Relaxed crystal structures

Ca2Ni9Zn8 (R-3m), relaxed in r2SCAN:
{"group": "R-3m", "cell": {"a": 8.632, "c": 12.026}, "sites": [["Ca", "6c", 0, 0, 0.3602], ["Zn", "6c", 0, 0, 0.1163], ["Ni", "9d", 0.5, 0, 0.5], ["Zn", "18f", 0.3116, 0, 0], ["Ni", "18h", 0.5043, 0.4957, 0.1602]]}

NiRh2Zn (Fm-3m), relaxed in r2SCAN:
{"group": "Fm-3m", "cell": {"a": 5.912}, "sites": [["Rh", "8c", 0.25, 0.25, 0.25], ["Ni", "4a", 0, 0, 0], ["Zn", "4b", 0.5, 0.5, 0.5]]}

CoNiRhZn (F-43m), relaxed in r2SCAN:
{"group": "F-43m", "cell": {"a": 5.822}, "sites": [["Co", "4a", 0, 0, 0], ["Zn", "4b", 0.5, 0.5, 0.5], ["Ni", "4c", 0.25, 0.25, 0.25], ["Rh", "4d", 0.75, 0.75, 0.75]]}

FeNiRh2Zn2 (P-3m1), relaxed in r2SCAN:
{"group": "P-3m1", "cell": {"a": 4.164, "c": 5.099}, "sites": [["Fe", "1a", 0, 0, 0], ["Ni", "1b", 0, 0, 0.5], ["Rh", "2d", "1/3", "2/3", 0.1671], ["Zn", "2d", "1/3", "2/3", 0.6617]]}

FeCoNi2Rh3Zn3 (R3m), relaxed in r2SCAN:
{"group": "R3m", "cell": {"a": 4.145, "c": 25.402}, "sites": [["Co", "3a", 0, 0, 0], ["Rh", "3a", 0, 0, 0.1], ["Zn", "3a", 0, 0, 0.2021], ["Rh", "3a", 0, 0, 0.3014], ["Zn", "3a", 0, 0, 0.3993], ["Rh", "3a", 0, 0, 0.5012], ["Zn", "3a", 0, 0, 0.6019], ["Ni", "3a", 0, 0, 0.7013], ["Fe", "3a", 0, 0, 0.8011], ["Ni", "3a", 0, 0, 0.9005]]}
